Relaxed structures from a DFT study of Sn at the Σ13 (510)[001] symmetric tilt grain boundary in bcc Mo

They can include metastable forms and reference structures, such as a clean host or a free molecule. Learned potentials proposed many of the starting structures, and made any amorphous part.

A periodic cell (Mo125Sn), relaxed in r2SCAN with the first 18 atoms held:
126
Lattice="4.7262 8.0329 0 -4.7262 8.0329 0 0 0 26.3832" pbc="T T T"
Mo -3.151 6.823 0
Mo 0 6.823 0
Mo 3.151 6.823 0
Mo -3.151 9.971 0
Mo 0 9.97 0
Mo 3.151 9.97 0
Mo 0 3.778 1.269
Mo -1.575 11.81 1.269
Mo 1.575 11.81 1.269
Mo 0 0.577 1.606
Mo -1.575 8.61 1.606
Mo 1.575 8.61 1.606
Mo 0 0.577 24.777
Mo -1.575 8.61 24.777
Mo 1.575 8.61 24.777
Mo 0 3.778 25.114
Mo -1.575 11.81 25.114
Mo 1.575 11.81 25.114
Mo -1.576 5.631 2.183
Mo 1.575 5.631 2.185
Mo -0.001 13.663 2.185
Mo -3.152 10.491 2.968
Mo -0.001 10.492 2.972
Mo 3.15 10.492 2.971
Mo -3.151 7.408 3.446
Mo 0 7.408 3.443
Mo 3.15 7.408 3.443
Mo -0.002 4.348 4.161
Mo -1.575 12.381 4.161
Mo 1.574 12.379 4.157
Mo -0.002 1.222 4.726
Mo -1.575 9.255 4.726
Mo 1.575 9.256 4.73
Mo -1.577 6.181 5.315
Mo 1.574 6.183 5.317
Mo -0.001 14.213 5.316
Mo -1.578 3.087 5.979
Mo 1.573 3.086 5.968
Mo -0.002 11.12 5.979
Mo -3.153 8.034 6.582
Mo -0.002 8.031 6.576
Mo 3.148 8.032 6.576
Mo -0.003 4.951 7.189
Mo -1.578 12.984 7.189
Mo 1.573 12.984 7.183
Mo -0.006 1.851 7.82
Mo -1.575 9.885 7.819
Mo 1.572 9.885 7.846
Mo -1.575 6.802 8.423
Mo 1.573 6.809 8.438
Mo -0.006 14.835 8.423
Mo -1.58 3.688 9.011
Mo 1.572 3.683 8.982
Mo -0.001 11.721 9.009
Mo -3.154 8.637 9.689
Mo 0.003 8.654 9.704
Mo 3.141 8.654 9.704
Mo -3.155 5.559 10.203
Mo -0.003 5.578 10.209
Mo 3.143 5.579 10.208
Mo -0.027 2.419 10.894
Mo -1.561 10.453 10.892
Mo 1.569 10.428 10.988
Mo -1.552 7.447 11.538
Mo -0.024 15.479 11.54
Mo 1.575 7.461 11.594
Mo -1.595 4.247 11.931
Mo 1.565 4.277 11.894
Mo -0.002 12.28 11.928
Mo -3.149 6.137 13.193
Mo -0.004 6.077 13.192
Mo 3.159 6.075 13.192
Mo -0.01 9.231 13.19
Mo 3.163 9.227 13.194
Sn -3.147 9.422 13.192
Mo -1.571 4.248 14.456
Mo 1.587 4.276 14.491
Mo 0.022 12.28 14.455
Mo -1.545 7.447 14.845
Mo 1.582 7.461 14.79
Mo -0.018 15.479 14.844
Mo 1.585 10.428 15.396
Mo -0.012 2.418 15.49
Mo -1.546 10.453 15.491
Mo -3.143 5.557 16.181
Mo 0.009 5.578 16.176
Mo 3.156 5.578 16.176
Mo -3.145 8.636 16.694
Mo 0.012 8.653 16.68
Mo 3.15 8.653 16.679
Mo -1.569 3.689 17.375
Mo 1.582 3.683 17.402
Mo 0.008 11.72 17.376
Mo 1.581 6.811 17.946
Mo -1.567 6.804 17.961
Mo 0.003 14.836 17.961
Mo 1.581 9.885 18.538
Mo 0.002 1.852 18.563
Mo -1.567 9.884 18.564
Mo 0.004 4.951 19.194
Mo -1.571 12.984 19.194
Mo 1.58 12.984 19.199
Mo -3.146 8.034 19.801
Mo 0.005 8.031 19.807
Mo 3.155 8.031 19.808
Mo -1.571 3.087 20.405
Mo 1.581 3.086 20.416
Mo 0.005 11.12 20.405
Mo -1.571 6.18 21.069
Mo 1.58 6.182 21.067
Mo 0.005 14.213 21.069
Mo 0.003 1.22 21.657
Mo -1.571 9.253 21.658
Mo 1.579 9.254 21.654
Mo 0.003 4.348 22.222
Mo -1.571 12.38 22.222
Mo 1.579 12.38 22.225
Mo -3.148 7.408 22.938
Mo 0.003 7.409 22.941
Mo 3.153 7.409 22.942
Mo -3.148 10.492 23.416
Mo 0.002 10.492 23.412
Mo 3.153 10.493 23.412
Mo -1.574 5.631 24.202
Mo 1.577 5.63 24.2
Mo 0.001 13.663 24.2

A periodic cell (Mo125Sn), relaxed in r2SCAN with the first 18 atoms held:
126
Lattice="4.7262 8.0329 0 -4.7262 8.0329 0 0 0 26.3832" pbc="T T T"
Mo -3.151 6.823 0
Mo 0 6.823 0
Mo 3.151 6.823 0
Mo -3.151 9.971 0
Mo 0 9.97 0
Mo 3.151 9.97 0
Mo 0 3.778 1.269
Mo -1.575 11.81 1.269
Mo 1.575 11.81 1.269
Mo 0 0.577 1.606
Mo -1.575 8.61 1.606
Mo 1.575 8.61 1.606
Mo 0 0.577 24.777
Mo -1.575 8.61 24.777
Mo 1.575 8.61 24.777
Mo 0 3.778 25.114
Mo -1.575 11.81 25.114
Mo 1.575 11.81 25.114
Mo -1.576 5.63 2.187
Mo 1.575 5.63 2.189
Mo -0.001 13.663 2.184
Mo -3.152 10.493 2.973
Mo 0 10.493 2.973
Mo 3.15 10.494 2.974
Mo -3.151 7.41 3.446
Mo 3.151 7.411 3.447
Mo 0 7.41 3.451
Mo 0 4.348 4.163
Mo -1.576 12.381 4.167
Mo 1.576 12.382 4.168
Mo 0 1.231 4.74
Mo -1.575 9.258 4.731
Mo 1.575 9.258 4.731
Mo -1.576 6.183 5.325
Mo 1.574 6.183 5.325
Mo -0.001 14.218 5.315
Mo -1.578 3.088 5.979
Mo 1.576 3.088 5.978
Mo -0.001 11.121 5.988
Mo -3.152 8.029 6.573
Mo -0.001 8.037 6.585
Mo 3.149 8.028 6.573
Mo -0.001 4.952 7.191
Mo -1.577 12.979 7.193
Mo 1.574 12.981 7.193
Mo -0.003 1.859 7.847
Mo -1.574 9.889 7.843
Mo 1.568 9.889 7.843
Mo -1.571 6.816 8.433
Mo 1.566 6.816 8.433
Mo -0.002 14.833 8.424
Mo -1.587 3.7 9.006
Mo 1.581 3.701 9.006
Mo -0.003 11.721 9.018
Mo -3.119 8.615 9.657
Mo 3.114 8.615 9.657
Mo -0.003 8.666 9.735
Mo -3.159 5.583 10.213
Mo -0.004 5.605 10.197
Mo 3.15 5.584 10.212
Mo -1.599 10.456 10.986
Mo 1.586 10.455 10.986
Sn -0.005 2.275 11.184
Mo -1.574 7.484 11.591
Mo 1.574 7.484 11.592
Mo 0 15.489 11.578
Mo -1.622 4.352 11.916
Mo 1.604 4.352 11.916
Mo -0.009 12.288 11.915
Mo -3.162 6.105 13.205
Mo 0.003 6.116 13.194
Mo 3.168 6.103 13.205
Mo 0.002 9.265 13.182
Mo -3.102 9.229 13.397
Mo 3.105 9.226 13.398
Mo -1.559 4.266 14.456
Mo 1.587 4.265 14.457
Mo 0.013 12.291 14.454
Mo -1.566 7.456 14.814
Mo 1.579 7.454 14.815
Mo 0.006 15.486 14.839
Mo 0.01 2.41 15.419
Mo -1.566 10.441 15.406
Mo 1.585 10.441 15.405
Mo -3.142 5.567 16.176
Mo 0.007 5.567 16.178
Mo 3.158 5.567 16.177
Mo -3.143 8.653 16.675
Mo 0.006 8.655 16.661
Mo 3.156 8.653 16.675
Mo -1.568 3.687 17.372
Mo 1.58 3.687 17.372
Mo 0.006 11.715 17.374
Mo -1.57 6.807 17.945
Mo 1.581 6.806 17.946
Mo 0.005 14.84 17.949
Mo 0.005 1.85 18.539
Mo -1.57 9.883 18.539
Mo 1.581 9.883 18.538
Mo 0.005 4.946 19.193
Mo -1.57 12.979 19.191
Mo 1.581 12.979 19.19
Mo -3.146 8.03 19.801
Mo 0.005 8.03 19.797
Mo 3.155 8.03 19.801
Mo -1.571 3.084 20.402
Mo 1.581 3.084 20.402
Mo 0.005 11.115 20.404
Mo -1.571 6.18 21.063
Mo 1.58 6.18 21.063
Mo 0.004 14.212 21.063
Mo 0.004 1.221 21.651
Mo -1.571 9.253 21.651
Mo 1.579 9.253 21.651
Mo 0.004 4.345 22.22
Mo -1.572 12.378 22.218
Mo 1.579 12.379 22.218
Mo -3.148 7.408 22.936
Mo 0.003 7.408 22.936
Mo 3.153 7.408 22.936
Mo -3.148 10.491 23.411
Mo 0.003 10.492 23.411
Mo 3.153 10.492 23.411
Mo -1.574 5.63 24.197
Mo 1.577 5.63 24.197
Mo 0.002 13.663 24.197

A periodic cell (Mo125Sn), relaxed in r2SCAN with the first 18 atoms held:
126
Lattice="4.7262 8.0329 0 -4.7262 8.0329 0 0 0 26.3832" pbc="T T T"
Mo -3.151 6.823 0
Mo 0 6.823 0
Mo 3.151 6.823 0
Mo -3.151 9.971 0
Mo 0 9.97 0
Mo 3.151 9.97 0
Mo 0 3.778 1.269
Mo -1.575 11.81 1.269
Mo 1.575 11.81 1.269
Mo 0 0.577 1.606
Mo -1.575 8.61 1.606
Mo 1.575 8.61 1.606
Mo 0 0.577 24.777
Mo -1.575 8.61 24.777
Mo 1.575 8.61 24.777
Mo 0 3.778 25.114
Mo -1.575 11.81 25.114
Mo 1.575 11.81 25.114
Mo -1.574 5.627 2.193
Mo 1.576 5.629 2.184
Mo 0 13.66 2.19
Mo -3.15 10.492 2.977
Mo 0.001 10.487 2.971
Mo 3.151 10.487 2.97
Mo -3.15 7.404 3.439
Mo 0.002 7.403 3.448
Mo 3.152 7.403 3.448
Mo 0.002 4.34 4.166
Mo -1.575 12.374 4.166
Mo 1.577 12.374 4.165
Mo 0.003 1.215 4.728
Mo -1.576 9.248 4.728
Mo 1.577 9.248 4.732
Mo -1.573 6.171 5.326
Mo 1.576 6.17 5.315
Mo 0 14.204 5.325
Mo -1.575 3.074 5.981
Mo 1.575 3.086 6.001
Mo 0 11.108 5.98
Mo -3.15 8.026 6.573
Mo -0.001 8.019 6.584
Mo 3.153 8.02 6.584
Mo 0.003 4.935 7.196
Mo -1.577 12.968 7.196
Mo 1.577 12.969 7.198
Mo 0 1.83 7.825
Mo -1.574 9.864 7.825
Mo 1.576 9.874 7.843
Mo -1.581 6.794 8.434
Mo 1.577 6.79 8.425
Mo 0.008 14.827 8.433
Mo -1.579 3.676 9.008
Mo 0.005 11.709 9.006
Mo 1.575 3.67 9.067
Mo -3.15 8.619 9.707
Mo 0.01 8.637 9.704
Mo 3.141 8.639 9.703
Mo -3.152 5.536 10.224
Mo -0.033 5.595 10.199
Mo 3.181 5.597 10.197
Mo -0.059 2.314 10.89
Mo -1.517 10.347 10.889
Mo 1.573 10.403 10.979
Mo -1.588 7.446 11.579
Mo 1.578 7.443 11.562
Mo 0.016 15.481 11.58
Mo -1.585 4.194 11.937
Mo 0.002 12.233 11.932
Sn 1.576 4.171 11.965
Mo -3.148 6.091 13.189
Mo -0.016 6.142 13.195
Mo 3.172 6.144 13.196
Mo -3.149 9.215 13.231
Mo 0.006 9.288 13.248
Mo 3.148 9.289 13.25
Mo -1.563 4.287 14.466
Mo 0.002 12.319 14.464
Mo 1.58 4.307 14.57
Mo -1.579 7.481 14.797
Mo 1.581 7.488 14.797
Mo 0.015 15.512 14.799
Mo 0.005 2.428 15.413
Mo -1.569 10.462 15.411
Mo 1.581 10.467 15.393
Mo -3.147 5.6 16.175
Mo 0.008 5.595 16.187
Mo 3.151 5.595 16.186
Mo -3.146 8.685 16.67
Mo 0.005 8.675 16.652
Mo 3.154 8.674 16.653
Mo -1.572 3.706 17.374
Mo 1.579 3.706 17.414
Mo 0.004 11.739 17.374
Mo -1.573 6.832 17.945
Mo 1.579 6.834 17.944
Mo 0.005 14.864 17.945
Mo 0.003 1.866 18.537
Mo -1.572 9.899 18.537
Mo 1.579 9.901 18.532
Mo 0 4.965 19.196
Mo -1.57 12.998 19.195
Mo 1.578 12.997 19.19
Mo -3.148 8.044 19.797
Mo 0.003 8.048 19.798
Mo 3.153 8.049 19.799
Mo -1.573 3.099 20.404
Mo 1.579 3.095 20.414
Mo 0.005 11.132 20.404
Mo -1.572 6.194 21.063
Mo 1.579 6.194 21.061
Mo 0.004 14.226 21.062
Mo 0.002 1.232 21.65
Mo -1.571 9.266 21.649
Mo 1.579 9.266 21.649
Mo 0.001 4.356 22.221
Mo -1.572 12.388 22.22
Mo 1.578 12.388 22.217
Mo -3.149 7.415 22.932
Mo 0.002 7.416 22.935
Mo 3.152 7.416 22.935
Mo -3.149 10.497 23.413
Mo 0.002 10.498 23.411
Mo 3.152 10.497 23.41
Mo -1.575 5.633 24.196
Mo 1.577 5.633 24.195
Mo 0.001 13.665 24.195

A periodic cell (Mo125Sn), relaxed in r2SCAN with the first 18 atoms held:
126
Lattice="4.7262 8.0329 0 -4.7262 8.0329 0 0 0 26.3832" pbc="T T T"
Mo -3.151 6.823 0
Mo 0 6.823 0
Mo 3.151 6.823 0
Mo -3.151 9.971 0
Mo 0 9.97 0
Mo 3.151 9.97 0
Mo 0 3.778 1.269
Mo -1.575 11.81 1.269
Mo 1.575 11.81 1.269
Mo 0 0.577 1.606
Mo -1.575 8.61 1.606
Mo 1.575 8.61 1.606
Mo 0 0.577 24.777
Mo -1.575 8.61 24.777
Mo 1.575 8.61 24.777
Mo 0 3.778 25.114
Mo -1.575 11.81 25.114
Mo 1.575 11.81 25.114
Mo -1.576 5.631 2.183
Mo 1.575 5.63 2.188
Mo 0.001 13.664 2.183
Mo -3.151 10.492 2.967
Mo -0.001 10.493 2.974
Mo 3.151 10.493 2.973
Mo -3.151 7.408 3.448
Mo 0 7.407 3.445
Mo 3.15 7.407 3.446
Mo 0 4.346 4.163
Mo -1.577 12.379 4.163
Mo 1.575 12.381 4.165
Mo -0.001 1.223 4.734
Mo -1.575 9.256 4.734
Mo 1.575 9.257 4.723
Mo -1.576 6.18 5.318
Mo 1.575 6.188 5.325
Mo -0.001 14.212 5.318
Mo -1.577 3.086 5.984
Mo 1.574 3.093 5.974
Mo -0.002 11.118 5.985
Mo -3.152 8.033 6.585
Mo -0.001 8.027 6.569
Mo 3.15 8.029 6.569
Mo -0.004 4.944 7.187
Mo -1.574 12.977 7.187
Mo 1.574 12.981 7.199
Mo 0.006 1.857 7.843
Mo -1.585 9.89 7.843
Mo 1.573 9.879 7.821
Mo -1.586 6.807 8.432
Mo 1.574 6.788 8.437
Mo 0.007 14.839 8.431
Mo -1.578 3.7 9.016
Mo 1.574 3.678 9.01
Mo -0.002 11.733 9.016
Mo -0.037 8.679 9.64
Mo 3.184 8.68 9.64
Mo -3.153 8.645 9.723
Mo -3.154 5.553 10.224
Mo -0.024 5.564 10.195
Mo 3.168 5.564 10.194
Mo 0.006 2.398 10.982
Mo -1.59 10.43 10.981
Mo 1.571 10.436 10.975
Mo -1.566 7.45 11.58
Mo -0.01 15.484 11.579
Sn 1.575 7.628 11.66
Mo -1.571 4.223 11.94
Mo 1.569 4.272 11.891
Mo -0.02 12.257 11.938
Mo -3.149 6.101 13.189
Mo -0.039 6.064 13.236
Mo 3.193 6.063 13.235
Mo -3.151 9.268 13.165
Mo -0.05 9.352 13.389
Mo 3.202 9.353 13.389
Mo 1.583 4.245 14.442
Mo -1.591 4.26 14.482
Mo 0.036 12.295 14.479
Mo -1.581 7.45 14.816
Mo 1.58 7.451 14.813
Mo 0.014 15.483 14.815
Mo 0.007 2.414 15.41
Mo -1.57 10.448 15.409
Mo 1.581 10.442 15.441
Mo -3.147 5.581 16.189
Mo 0.004 5.561 16.184
Mo 3.156 5.561 16.183
Mo -3.146 8.655 16.661
Mo 0.004 8.65 16.672
Mo 3.155 8.65 16.673
Mo -1.569 3.688 17.386
Mo 1.579 3.685 17.375
Mo 0.002 11.721 17.385
Mo 1.579 6.809 17.937
Mo 0.002 14.841 17.95
Mo -1.57 6.808 17.95
Mo 0.003 1.849 18.54
Mo -1.572 9.883 18.54
Mo 1.578 9.881 18.549
Mo 0.005 4.947 19.194
Mo -1.574 12.98 19.194
Mo 1.579 12.98 19.198
Mo -3.147 8.032 19.799
Mo 0.003 8.03 19.802
Mo 3.153 8.03 19.802
Mo -1.571 3.083 20.408
Mo 1.579 3.083 20.408
Mo 0.003 11.116 20.407
Mo -1.573 6.179 21.066
Mo 1.579 6.18 21.061
Mo 0.003 14.212 21.065
Mo 0.003 1.221 21.651
Mo -1.573 9.254 21.652
Mo 1.578 9.254 21.654
Mo 0.002 4.346 22.219
Mo -1.573 12.379 22.219
Mo 1.578 12.379 22.221
Mo -3.149 7.409 22.937
Mo 0.002 7.408 22.937
Mo 3.153 7.408 22.937
Mo -3.149 10.492 23.413
Mo 0.001 10.491 23.412
Mo 3.153 10.492 23.413
Mo -1.575 5.63 24.198
Mo 1.576 5.63 24.195
Mo 0.001 13.663 24.197

A periodic cell (Mo125Sn), relaxed in r2SCAN with the first 18 atoms held:
126
Lattice="4.7262 8.0329 0 -4.7262 8.0329 0 0 0 26.3832" pbc="T T T"
Mo -3.151 6.823 0
Mo 0 6.823 0
Mo 3.151 6.823 0
Mo -3.151 9.971 0
Mo 0 9.97 0
Mo 3.151 9.97 0
Mo 0 3.778 1.269
Mo -1.575 11.81 1.269
Mo 1.575 11.81 1.269
Mo 0 0.577 1.606
Mo -1.575 8.61 1.606
Mo 1.575 8.61 1.606
Mo 0 0.577 24.777
Mo -1.575 8.61 24.777
Mo 1.575 8.61 24.777
Mo 0 3.778 25.114
Mo -1.575 11.81 25.114
Mo 1.575 11.81 25.114
Mo -1.576 5.63 2.194
Mo 1.573 5.63 2.195
Mo -0.001 13.665 2.191
Mo -3.154 10.493 2.975
Mo -0.001 10.495 2.975
Mo 3.151 10.494 2.975
Mo -0.001 7.41 3.443
Mo -3.15 7.411 3.455
Mo 3.148 7.411 3.455
Mo -0.002 4.358 4.179
Mo -1.579 12.381 4.168
Mo 1.576 12.382 4.168
Mo -0.002 1.235 4.728
Mo -1.578 9.261 4.74
Mo 1.574 9.26 4.74
Mo -1.576 6.183 5.321
Mo 1.571 6.182 5.322
Mo -0.003 14.219 5.329
Mo -1.58 3.087 5.986
Mo 1.572 3.088 5.986
Mo -0.004 11.123 5.991
Mo -3.163 8.042 6.589
Mo -0.004 8.032 6.569
Mo 3.155 8.041 6.59
Mo -0.004 4.946 7.232
Mo -1.572 12.986 7.195
Mo 1.565 12.986 7.195
Mo 1.567 9.896 7.85
Mo -0.005 1.838 7.854
Mo -1.577 9.895 7.851
Mo -1.625 6.849 8.388
Mo 1.613 6.849 8.389
Mo -0.005 14.837 8.448
Mo -1.614 3.65 9.013
Mo 1.602 3.652 9.014
Mo -0.006 11.717 9.021
Mo -0.006 8.638 9.728
Mo -3.167 8.651 9.725
Mo 3.155 8.651 9.726
Mo -3.16 5.565 10.223
Mo 3.145 5.566 10.223
Sn -0.009 5.639 10.256
Mo -0.009 2.385 10.976
Mo -1.573 10.42 10.991
Mo 1.554 10.419 10.992
Mo -1.618 7.517 11.643
Mo 1.613 7.514 11.642
Mo -0.002 15.5 11.591
Mo -0.014 12.268 11.929
Mo -1.624 4.168 11.968
Mo 1.597 4.167 11.967
Mo -3.157 6.087 13.199
Mo 0.002 6.059 13.168
Mo 3.161 6.086 13.199
Mo -3.147 9.244 13.228
Mo 3.15 9.24 13.23
Mo 0.001 9.243 13.256
Mo -1.562 4.244 14.475
Mo 1.591 4.243 14.474
Mo 0.016 12.279 14.458
Mo -1.563 7.428 14.814
Mo 1.577 7.429 14.814
Mo 0.007 15.479 14.806
Mo 0.011 2.392 15.406
Mo -1.561 10.421 15.399
Mo 1.585 10.421 15.399
Mo -3.144 5.563 16.173
Mo 0.009 5.572 16.171
Mo 3.161 5.563 16.173
Mo -3.143 8.645 16.653
Mo 0.007 8.645 16.654
Mo 3.156 8.644 16.653
Mo -1.568 3.679 17.372
Mo 1.582 3.679 17.372
Mo 0.007 11.708 17.368
Mo -1.569 6.801 17.942
Mo 1.582 6.8 17.942
Mo 0.006 14.834 17.939
Mo 0.006 1.843 18.532
Mo -1.57 9.875 18.528
Mo 1.581 9.875 18.529
Mo 0.005 4.941 19.185
Mo -1.57 12.973 19.186
Mo 1.581 12.972 19.186
Mo -3.146 8.025 19.793
Mo 0.005 8.025 19.794
Mo 3.156 8.025 19.792
Mo -1.57 3.077 20.399
Mo 1.58 3.077 20.399
Mo 0.005 11.112 20.399
Mo -1.57 6.175 21.058
Mo 1.58 6.175 21.058
Mo 0.005 14.208 21.058
Mo 0.004 1.218 21.647
Mo -1.571 9.251 21.646
Mo 1.58 9.251 21.646
Mo 0.004 4.343 22.215
Mo -1.572 12.375 22.215
Mo 1.579 12.375 22.216
Mo -3.148 7.406 22.932
Mo 0.003 7.407 22.933
Mo 3.153 7.406 22.931
Mo -3.149 10.489 23.409
Mo 0.003 10.49 23.409
Mo 3.154 10.49 23.409
Mo -1.574 5.629 24.192
Mo 1.577 5.628 24.192
Mo 0.001 13.662 24.192

A periodic cell (Mo125Sn), relaxed in r2SCAN with the first 18 atoms held:
126
Lattice="4.7262 8.0329 0 -4.7262 8.0329 0 0 0 26.3832" pbc="T T T"
Mo -3.151 6.823 0
Mo 0 6.823 0
Mo 3.151 6.823 0
Mo -3.151 9.971 0
Mo 0 9.97 0
Mo 3.151 9.97 0
Mo 0 3.778 1.269
Mo -1.575 11.81 1.269
Mo 1.575 11.81 1.269
Mo 0 0.577 1.606
Mo -1.575 8.61 1.606
Mo 1.575 8.61 1.606
Mo 0 0.577 24.777
Mo -1.575 8.61 24.777
Mo 1.575 8.61 24.777
Mo 0 3.778 25.114
Mo -1.575 11.81 25.114
Mo 1.575 11.81 25.114
Mo -1.575 5.63 2.192
Mo 1.575 5.63 2.193
Mo 0 13.663 2.191
Mo -3.152 10.493 2.976
Mo -0.001 10.494 2.976
Mo 3.151 10.493 2.976
Mo 0 7.409 3.449
Mo -3.151 7.409 3.453
Mo 3.15 7.409 3.453
Mo -0.001 4.347 4.173
Mo -1.576 12.38 4.167
Mo 1.574 12.38 4.166
Mo -0.001 1.222 4.732
Mo -1.576 9.257 4.738
Mo 1.576 9.256 4.738
Mo -1.576 6.181 5.328
Mo 1.572 6.18 5.328
Mo -0.001 14.215 5.326
Mo -1.576 3.085 5.989
Mo 1.571 3.085 5.99
Mo -0.002 11.118 5.986
Mo -3.151 8.032 6.594
Mo -0.002 8.03 6.586
Mo 3.147 8.032 6.594
Mo -0.002 4.957 7.219
Mo -1.58 12.98 7.196
Mo 1.576 12.98 7.196
Mo -0.004 1.856 7.843
Mo -1.578 9.882 7.852
Mo 1.572 9.883 7.851
Mo -1.573 6.806 8.445
Mo 1.567 6.805 8.445
Mo -0.003 14.841 8.446
Mo -1.581 3.691 9.019
Mo 1.573 3.69 9.02
Mo -0.004 11.726 9.015
Mo -0.004 8.649 9.709
Mo -3.161 8.661 9.722
Mo 3.155 8.663 9.722
Mo -3.164 5.571 10.208
Mo 3.154 5.573 10.207
Mo -0.005 5.563 10.268
Mo -0.006 2.381 10.982
Mo -1.573 10.436 10.962
Mo 1.559 10.437 10.962
Mo -1.624 7.506 11.548
Mo 1.622 7.506 11.547
Mo -0.001 15.485 11.584
Mo -1.627 4.193 11.918
Mo 1.611 4.193 11.914
Mo -0.01 12.273 11.923
Mo -3.167 6.084 13.192
Sn 0.001 6.067 13.192
Mo 3.168 6.085 13.192
Mo -3.165 9.246 13.193
Mo 0 9.233 13.186
Mo 3.164 9.246 13.19
Mo -1.61 4.192 14.47
Mo 1.627 4.194 14.467
Mo 0.011 12.271 14.46
Mo -1.619 7.506 14.837
Mo 1.627 7.507 14.835
Mo 0.005 15.485 14.8
Mo 0.007 2.38 15.4
Mo -1.559 10.436 15.419
Mo 1.573 10.434 15.422
Mo 0.006 5.562 16.116
Mo -3.154 5.571 16.177
Mo 3.165 5.571 16.176
Mo 0.004 8.648 16.675
Mo -3.154 8.66 16.661
Mo 3.163 8.66 16.662
Mo -1.573 3.69 17.364
Mo 1.581 3.69 17.364
Mo 0.005 11.726 17.368
Mo -1.567 6.806 17.939
Mo 1.574 6.806 17.938
Mo 0.004 14.842 17.938
Mo 0.004 1.856 18.54
Mo -1.572 9.883 18.531
Mo 1.578 9.883 18.532
Mo 0.003 4.957 19.163
Mo -1.575 12.98 19.187
Mo 1.581 12.98 19.188
Mo -3.145 8.032 19.79
Mo 0.004 8.03 19.798
Mo 3.153 8.032 19.79
Mo -1.57 3.084 20.395
Mo 1.577 3.084 20.395
Mo 0.003 11.118 20.398
Mo -1.571 6.18 21.055
Mo 1.577 6.18 21.055
Mo 0.003 14.214 21.058
Mo -1.573 9.255 21.645
Mo 1.579 9.255 21.646
Mo 0.003 1.221 21.651
Mo 0.003 4.347 22.209
Mo -1.572 12.38 22.217
Mo 1.578 12.38 22.217
Mo -3.148 7.41 22.931
Mo 0.002 7.409 22.935
Mo 3.152 7.41 22.93
Mo -3.15 10.493 23.407
Mo 0.002 10.493 23.408
Mo 3.154 10.494 23.407
Mo -1.574 5.63 24.191
Mo 1.577 5.63 24.19
Mo 0.001 13.664 24.193

A slab (Mo125Sn), relaxed in r2SCAN with the first 18 atoms held:
126
Lattice="4.7262 8.0329 0 -4.7262 8.0329 0 0 0 38.15" pbc="T T F"
Mo -0.001 0.581 16.855
Mo -1.576 8.614 16.855
Mo 1.574 8.614 16.855
Mo -0.001 3.778 17.191
Mo -1.576 11.811 17.191
Mo 1.574 11.811 17.191
Mo -3.152 6.834 18.464
Mo -0.001 6.834 18.464
Mo 3.15 6.834 18.464
Mo -3.152 9.975 18.459
Mo -0.001 9.975 18.459
Mo 3.15 9.975 18.459
Mo -0.001 3.777 19.731
Mo -1.576 11.81 19.731
Mo 1.574 11.81 19.731
Mo -0.001 0.579 20.065
Mo -1.576 8.612 20.065
Mo 1.574 8.612 20.065
Mo -1.576 4.219 6.505
Mo 1.575 4.22 6.506
Mo 0 12.252 6.505
Mo -1.575 7.398 7.108
Mo 1.575 7.394 7.108
Mo -0.002 15.43 7.108
Mo -0.001 2.528 7.527
Mo -1.576 10.561 7.527
Mo 1.575 10.561 7.527
Mo -3.151 5.579 8.118
Mo 0 5.579 8.119
Mo 3.15 5.579 8.119
Mo -3.151 8.633 8.733
Mo -0.001 8.633 8.734
Mo 3.15 8.633 8.734
Mo -1.576 3.691 9.407
Mo 1.575 3.691 9.407
Mo 0 11.724 9.407
Mo -1.576 6.795 10.054
Mo 1.575 6.795 10.054
Mo -0.001 14.828 10.054
Mo 0 1.84 10.616
Mo -1.576 9.873 10.616
Mo 1.575 9.873 10.616
Mo -0.001 4.947 11.226
Mo -1.576 12.98 11.226
Mo 1.575 12.98 11.226
Mo -3.151 8.029 11.87
Mo -0.001 8.029 11.87
Mo 3.15 8.029 11.87
Mo -1.576 3.088 12.464
Mo 1.575 3.088 12.464
Mo -0.001 11.121 12.464
Mo -1.576 6.18 13.141
Mo 1.575 6.181 13.14
Mo -0.001 14.213 13.141
Mo -0.001 1.228 13.719
Mo -1.576 9.261 13.719
Mo 1.575 9.261 13.719
Mo -0.001 4.35 14.279
Mo -1.576 12.383 14.279
Mo 1.575 12.382 14.279
Mo -3.151 7.412 15.007
Mo -0.001 7.412 15.007
Mo 3.15 7.412 15.007
Mo -3.152 10.496 15.479
Mo -0.001 10.496 15.478
Mo 3.15 10.496 15.479
Mo -1.576 5.632 16.27
Mo 1.575 5.632 16.269
Mo -0.001 13.665 16.27
Mo -1.576 5.63 20.656
Mo 1.574 5.63 20.656
Mo -0.002 13.663 20.656
Mo -3.152 10.497 21.432
Mo -0.002 10.498 21.438
Mo 3.15 10.498 21.438
Mo -3.152 7.412 21.915
Mo -0.001 7.411 21.909
Mo 3.15 7.411 21.909
Mo -0.001 4.35 22.643
Mo -1.577 12.383 22.643
Mo 1.574 12.383 22.634
Mo 0 1.227 23.198
Mo -1.578 9.259 23.198
Mo 1.574 9.26 23.195
Mo -1.578 6.185 23.793
Mo 1.574 6.186 23.793
Mo 0 14.218 23.793
Mo -1.574 3.095 24.466
Mo 1.574 3.094 24.454
Mo -0.003 11.128 24.466
Mo -0.002 8.029 25.036
Mo 3.15 8.029 25.036
Mo -3.152 8.038 25.064
Mo -0.001 4.949 25.684
Mo -1.577 12.982 25.684
Mo 1.574 12.989 25.67
Mo -0.001 1.852 26.297
Mo -1.577 9.885 26.297
Mo 1.574 9.889 26.3
Mo -1.577 6.801 26.907
Mo 1.574 6.804 26.916
Mo -0.001 14.834 26.907
Mo -1.583 3.704 27.535
Mo 1.574 3.694 27.533
Mo 0.006 11.737 27.535
Mo 0.002 8.65 28.115
Mo 3.146 8.65 28.115
Mo -3.152 8.657 28.179
Mo -3.152 5.535 28.735
Mo 0.006 5.547 28.736
Mo 3.143 5.547 28.736
Mo -0.029 2.47 29.398
Mo -1.55 10.503 29.398
Mo 1.574 10.484 29.451
Mo -1.554 7.409 30.006
Mo -0.024 15.442 30.006
Mo 1.574 7.421 30.053
Mo -1.59 4.392 30.62
Mo 1.574 4.353 30.638
Mo 0.012 12.425 30.621
Mo -0.05 9.278 31.06
Mo 3.197 9.279 31.06
Sn -3.152 9.343 31.546
Mo -3.152 6.139 31.619
Mo 0.024 6.06 31.629
Mo 3.124 6.06 31.629
